Relaxed structures from a DFT study of SiHI adsorbed on Co/Si-terminated CoSi2(110)

They can include metastable forms and reference structures, such as a clean host or a free molecule. Learned potentials proposed many of the starting structures, and made any amorphous part.

A slab (Co30HISi61), relaxed in rev-vdW-DF2 with the first 54 atoms held:
93
Lattice="11.3475 0 0 -3.7825 10.6985 0 0 0 25" pbc="T T F"
Co 0 0 6
Si 6.935 0.446 6
Si 9.456 1.337 6
Co 5.043 1.783 6
Si 0.63 2.229 6
Si 3.152 3.12 6
Co -1.261 3.566 6
Si 5.674 4.012 6
Si 8.195 4.904 6
Co 3.783 5.349 6
Si -0.63 5.795 6
Si 1.891 6.687 6
Co -2.522 7.132 6
Si 4.413 7.578 6
Si 6.935 8.47 6
Co 2.522 8.915 6
Si -1.891 9.361 6
Si 0.63 10.253 6
Si 1.261 0.446 7.891
Co 8.195 0.892 7.891
Si 3.783 1.337 7.891
Si 6.304 2.229 7.891
Co 1.891 2.675 7.891
Si 8.826 3.12 7.891
Si 0 4.012 7.891
Co 6.935 4.458 7.891
Si 2.522 4.904 7.891
Si 5.043 5.795 7.891
Co 0.63 6.241 7.891
Si 7.565 6.687 7.891
Si -1.261 7.578 7.891
Co 5.674 8.024 7.891
Si 1.261 8.47 7.891
Si 3.782 9.361 7.891
Co -0.63 9.807 7.891
Si 6.304 10.253 7.891
Co 0 0 9.783
Si 6.935 0.446 9.783
Si 9.456 1.337 9.783
Co 5.043 1.783 9.783
Si 0.63 2.229 9.783
Si 3.152 3.12 9.783
Co -1.261 3.566 9.783
Si 5.674 4.012 9.783
Si 8.195 4.904 9.783
Co 3.783 5.349 9.783
Si -0.63 5.795 9.783
Si 1.891 6.687 9.783
Co -2.522 7.132 9.783
Si 4.413 7.578 9.783
Si 6.935 8.47 9.783
Co 2.522 8.915 9.783
Si -1.891 9.361 9.783
Si 0.63 10.253 9.783
Co 8.215 0.884 11.639
Co 6.906 4.426 11.64
Co 5.705 8.047 11.624
Si 1.247 0.459 11.692
Si 3.792 1.351 11.697
Si 6.295 2.201 11.706
Co 1.909 2.689 11.681
Si 8.827 3.115 11.69
Si -0.026 4.024 11.668
Si 2.534 4.931 11.666
Si 5.052 5.813 11.674
Co 0.629 6.242 11.655
Si 7.556 6.66 11.681
Si -1.27 7.532 11.665
Si 1.287 8.454 11.674
Si 3.791 9.35 11.688
Co -0.641 9.807 11.726
Si 6.347 10.272 11.75
Si 0.562 2.298 13.446
Si -1.981 9.229 13.416
Si 8.121 4.853 13.543
Co 3.814 5.379 13.521
Si -0.652 5.784 13.508
Si 1.918 6.684 13.514
Si 0.732 10.187 13.501
Co 0.049 0.045 13.649
Si 6.99 0.432 13.553
Si 9.407 1.323 13.579
Co 5.04 1.668 13.623
Si 3.041 3.241 13.627
Co 10.054 3.568 13.569
Si 5.652 3.945 13.57
Co 8.793 7.077 13.552
Si 4.484 7.584 13.551
Si 6.892 8.449 13.591
Co 2.559 8.885 13.564
Si 3.604 1.747 15.319
I 1.499 0.208 15.942
H 3.803 2.209 16.731

A slab (Co30HISi61), relaxed in rev-vdW-DF2 with the first 54 atoms held:
93
Lattice="11.3475 0 0 -3.7825 10.6985 0 0 0 25" pbc="T T F"
Co 0 0 6
Si 6.935 0.446 6
Si 9.456 1.337 6
Co 5.043 1.783 6
Si 0.63 2.229 6
Si 3.152 3.12 6
Co -1.261 3.566 6
Si 5.674 4.012 6
Si 8.195 4.904 6
Co 3.783 5.349 6
Si -0.63 5.795 6
Si 1.891 6.687 6
Co -2.522 7.132 6
Si 4.413 7.578 6
Si 6.935 8.47 6
Co 2.522 8.915 6
Si -1.891 9.361 6
Si 0.63 10.253 6
Si 1.261 0.446 7.891
Co 8.195 0.892 7.891
Si 3.783 1.337 7.891
Si 6.304 2.229 7.891
Co 1.891 2.675 7.891
Si 8.826 3.12 7.891
Si 0 4.012 7.891
Co 6.935 4.458 7.891
Si 2.522 4.904 7.891
Si 5.043 5.795 7.891
Co 0.63 6.241 7.891
Si 7.565 6.687 7.891
Si -1.261 7.578 7.891
Co 5.674 8.024 7.891
Si 1.261 8.47 7.891
Si 3.782 9.361 7.891
Co -0.63 9.807 7.891
Si 6.304 10.253 7.891
Co 0 0 9.783
Si 6.935 0.446 9.783
Si 9.456 1.337 9.783
Co 5.043 1.783 9.783
Si 0.63 2.229 9.783
Si 3.152 3.12 9.783
Co -1.261 3.566 9.783
Si 5.674 4.012 9.783
Si 8.195 4.904 9.783
Co 3.783 5.349 9.783
Si -0.63 5.795 9.783
Si 1.891 6.687 9.783
Co -2.522 7.132 9.783
Si 4.413 7.578 9.783
Si 6.935 8.47 9.783
Co 2.522 8.915 9.783
Si -1.891 9.361 9.783
Si 0.63 10.253 9.783
Co 1.892 2.683 11.614
Co 0.631 6.244 11.629
Co -0.627 9.805 11.612
Si 1.269 0.453 11.696
Co 8.2 0.892 11.696
Si 3.785 1.34 11.683
Si 6.289 2.234 11.684
Si 8.837 3.134 11.695
Si -0.003 4.01 11.688
Co 6.932 4.461 11.655
Si 2.558 4.888 11.709
Si 5.024 5.778 11.715
Si 7.58 6.688 11.7
Si -1.27 7.585 11.701
Co 5.671 8.025 11.686
Si 1.274 8.483 11.705
Si 3.763 9.371 11.679
Si 6.327 10.258 11.697
Si 6.861 0.427 13.502
Si 9.542 1.365 13.49
Co 5.024 1.784 13.546
Si 5.659 3.994 13.531
Si 8.213 4.907 13.532
Si -0.61 5.81 13.539
Si 1.802 6.596 13.498
Si 4.333 7.604 13.455
Si 7.008 8.504 13.502
Co 0.036 0.013 13.566
Si 0.71 2.267 13.582
Si 3.101 3.09 13.565
Co -1.239 3.583 13.57
Co -2.509 7.137 13.578
Co 2.492 8.936 13.65
Si -1.81 9.384 13.577
Si 0.562 10.25 13.576
Co 3.783 5.372 13.653
Si 1.902 7.86 15.488
I 3.48 5.871 16.289
H 0.87 7.904 16.579

A slab (Co30HISi61), relaxed in rev-vdW-DF2 with the first 54 atoms held:
93
Lattice="11.3475 0 0 -3.7825 10.6985 0 0 0 25" pbc="T T F"
Co 0 0 6
Si 6.935 0.446 6
Si 9.456 1.337 6
Co 5.043 1.783 6
Si 0.63 2.229 6
Si 3.152 3.12 6
Co -1.261 3.566 6
Si 5.674 4.012 6
Si 8.195 4.904 6
Co 3.783 5.349 6
Si -0.63 5.795 6
Si 1.891 6.687 6
Co -2.522 7.132 6
Si 4.413 7.578 6
Si 6.935 8.47 6
Co 2.522 8.915 6
Si -1.891 9.361 6
Si 0.63 10.253 6
Si 1.261 0.446 7.891
Co 8.195 0.892 7.891
Si 3.783 1.337 7.891
Si 6.304 2.229 7.891
Co 1.891 2.675 7.891
Si 8.826 3.12 7.891
Si 0 4.012 7.891
Co 6.935 4.458 7.891
Si 2.522 4.904 7.891
Si 5.043 5.795 7.891
Co 0.63 6.241 7.891
Si 7.565 6.687 7.891
Si -1.261 7.578 7.891
Co 5.674 8.024 7.891
Si 1.261 8.47 7.891
Si 3.782 9.361 7.891
Co -0.63 9.807 7.891
Si 6.304 10.253 7.891
Co 0 0 9.783
Si 6.935 0.446 9.783
Si 9.456 1.337 9.783
Co 5.043 1.783 9.783
Si 0.63 2.229 9.783
Si 3.152 3.12 9.783
Co -1.261 3.566 9.783
Si 5.674 4.012 9.783
Si 8.195 4.904 9.783
Co 3.783 5.349 9.783
Si -0.63 5.795 9.783
Si 1.891 6.687 9.783
Co -2.522 7.132 9.783
Si 4.413 7.578 9.783
Si 6.935 8.47 9.783
Co 2.522 8.915 9.783
Si -1.891 9.361 9.783
Si 0.63 10.253 9.783
Co 8.183 0.874 11.649
Co 1.901 2.677 11.645
Si 1.257 0.454 11.671
Si 3.799 1.355 11.674
Si 6.311 2.234 11.684
Si 8.843 3.109 11.69
Si 0.002 4.003 11.668
Co 6.956 4.466 11.664
Si 2.541 4.899 11.672
Si 5.044 5.8 11.682
Co 0.619 6.245 11.661
Si 7.555 6.701 11.663
Si -1.249 7.587 11.661
Co 5.659 8.037 11.665
Si 1.286 8.476 11.723
Co -0.631 9.8 11.661
Si 6.322 10.263 11.697
Si 3.743 9.35 11.75
Si 9.492 1.349 13.512
Si 0.644 2.237 13.54
Si 3.172 3.126 13.504
Co -1.23 3.575 13.546
Si 5.673 4.021 13.512
Si 8.284 4.964 13.498
Si 1.921 6.618 13.468
Co -2.488 7.17 13.508
Si 6.995 8.482 13.522
Si 0.611 10.329 13.473
Co 0.035 0.015 13.554
Si 6.964 0.455 13.561
Co 5.071 1.794 13.562
Co 3.804 5.359 13.56
Si 4.438 7.591 13.558
Si -0.511 5.769 13.703
Co 2.487 8.901 13.684
Si -1.804 9.475 13.713
Si -0.979 7.668 15.19
I 1.438 8.533 16.073
H -1.496 7.473 16.582

A slab (Co30HISi61), relaxed in rev-vdW-DF2 with the first 54 atoms held:
93
Lattice="11.3475 0 0 -3.7825 10.6985 0 0 0 25" pbc="T T F"
Co 0 0 6
Si 6.935 0.446 6
Si 9.456 1.337 6
Co 5.043 1.783 6
Si 0.63 2.229 6
Si 3.152 3.12 6
Co -1.261 3.566 6
Si 5.674 4.012 6
Si 8.195 4.904 6
Co 3.783 5.349 6
Si -0.63 5.795 6
Si 1.891 6.687 6
Co -2.522 7.132 6
Si 4.413 7.578 6
Si 6.935 8.47 6
Co 2.522 8.915 6
Si -1.891 9.361 6
Si 0.63 10.253 6
Si 1.261 0.446 7.891
Co 8.195 0.892 7.891
Si 3.783 1.337 7.891
Si 6.304 2.229 7.891
Co 1.891 2.675 7.891
Si 8.826 3.12 7.891
Si 0 4.012 7.891
Co 6.935 4.458 7.891
Si 2.522 4.904 7.891
Si 5.043 5.795 7.891
Co 0.63 6.241 7.891
Si 7.565 6.687 7.891
Si -1.261 7.578 7.891
Co 5.674 8.024 7.891
Si 1.261 8.47 7.891
Si 3.782 9.361 7.891
Co -0.63 9.807 7.891
Si 6.304 10.253 7.891
Co 0 0 9.783
Si 6.935 0.446 9.783
Si 9.456 1.337 9.783
Co 5.043 1.783 9.783
Si 0.63 2.229 9.783
Si 3.152 3.12 9.783
Co -1.261 3.566 9.783
Si 5.674 4.012 9.783
Si 8.195 4.904 9.783
Co 3.783 5.349 9.783
Si -0.63 5.795 9.783
Si 1.891 6.687 9.783
Co -2.522 7.132 9.783
Si 4.413 7.578 9.783
Si 6.935 8.47 9.783
Co 2.522 8.915 9.783
Si -1.891 9.361 9.783
Si 0.63 10.253 9.783
Co 8.185 0.889 11.646
Co 1.911 2.673 11.627
Co -0.625 9.807 11.63
Si 1.259 0.454 11.677
Si 3.804 1.339 11.708
Si 6.298 2.236 11.692
Si 8.831 3.119 11.68
Si 0.013 3.992 11.66
Co 6.944 4.474 11.694
Si 2.532 4.907 11.692
Si 5.03 5.801 11.694
Co 0.622 6.234 11.662
Si 7.581 6.704 11.691
Si -1.244 7.586 11.671
Co 5.673 8.026 11.658
Si 1.27 8.475 11.708
Si 3.772 9.357 11.696
Si 6.316 10.266 11.692
Si 6.928 0.454 13.527
Si 9.481 1.351 13.506
Si 3.116 3.116 13.545
Co -1.242 3.558 13.523
Si 5.63 4.008 13.508
Si 8.304 4.992 13.498
Si 1.887 6.693 13.522
Si 4.41 7.585 13.533
Si 6.974 8.499 13.5
Co 0.022 0.028 13.555
Co 5.051 1.789 13.578
Si 0.669 2.254 13.55
Co 3.776 5.36 13.574
Si -0.521 5.738 13.628
Co -2.461 7.251 13.577
Co 2.528 8.927 13.578
Si -1.833 9.461 13.609
Si 0.59 10.25 13.554
Si -1.081 7.292 15.354
H 0.002 8.17 15.879
I -2.125 6.289 17.362

A slab (Co30HISi61), relaxed in rev-vdW-DF2 with the first 54 atoms held:
93
Lattice="11.3475 0 0 -3.7825 10.6985 0 0 0 25" pbc="T T F"
Co 0 0 6
Si 6.935 0.446 6
Si 9.456 1.337 6
Co 5.043 1.783 6
Si 0.63 2.229 6
Si 3.152 3.12 6
Co -1.261 3.566 6
Si 5.674 4.012 6
Si 8.195 4.904 6
Co 3.783 5.349 6
Si -0.63 5.795 6
Si 1.891 6.687 6
Co -2.522 7.132 6
Si 4.413 7.578 6
Si 6.935 8.47 6
Co 2.522 8.915 6
Si -1.891 9.361 6
Si 0.63 10.253 6
Si 1.261 0.446 7.891
Co 8.195 0.892 7.891
Si 3.783 1.337 7.891
Si 6.304 2.229 7.891
Co 1.891 2.675 7.891
Si 8.826 3.12 7.891
Si 0 4.012 7.891
Co 6.935 4.458 7.891
Si 2.522 4.904 7.891
Si 5.043 5.795 7.891
Co 0.63 6.241 7.891
Si 7.565 6.687 7.891
Si -1.261 7.578 7.891
Co 5.674 8.024 7.891
Si 1.261 8.47 7.891
Si 3.782 9.361 7.891
Co -0.63 9.807 7.891
Si 6.304 10.253 7.891
Co 0 0 9.783
Si 6.935 0.446 9.783
Si 9.456 1.337 9.783
Co 5.043 1.783 9.783
Si 0.63 2.229 9.783
Si 3.152 3.12 9.783
Co -1.261 3.566 9.783
Si 5.674 4.012 9.783
Si 8.195 4.904 9.783
Co 3.783 5.349 9.783
Si -0.63 5.795 9.783
Si 1.891 6.687 9.783
Co -2.522 7.132 9.783
Si 4.413 7.578 9.783
Si 6.935 8.47 9.783
Co 2.522 8.915 9.783
Si -1.891 9.361 9.783
Si 0.63 10.253 9.783
Co 0.636 6.242 11.629
Co 5.663 8.021 11.645
Co -0.611 9.806 11.627
Si 1.274 0.426 11.66
Co 8.205 0.908 11.693
Si 3.793 1.34 11.692
Si 6.291 2.234 11.695
Co 1.883 2.668 11.661
Si 8.843 3.138 11.692
Si 0.017 4.019 11.673
Co 6.934 4.46 11.659
Si 2.531 4.909 11.708
Si 5.032 5.792 11.696
Si 7.575 6.7 11.691
Si -1.263 7.586 11.677
Si 1.282 8.472 11.709
Si 3.776 9.368 11.693
Si 6.309 10.251 11.68
Si 6.893 0.442 13.509
Si 9.563 1.425 13.5
Si 3.148 3.127 13.522
Si 5.669 4.018 13.532
Si 8.236 4.933 13.5
Si 4.407 7.587 13.527
Si 6.957 8.482 13.508
Si 0.593 10.247 13.546
Co -3.765 10.69 13.523
Co 5.037 1.793 13.575
Si 0.74 2.17 13.627
Co -1.2 3.685 13.58
Co 3.787 5.361 13.578
Si -0.573 5.894 13.606
Si 1.849 6.684 13.555
Co -2.501 7.16 13.554
Co 2.529 8.921 13.579
Si -1.853 9.386 13.55
Si 0.177 3.713 15.36
H 1.258 4.601 15.878
I -0.845 2.703 17.374
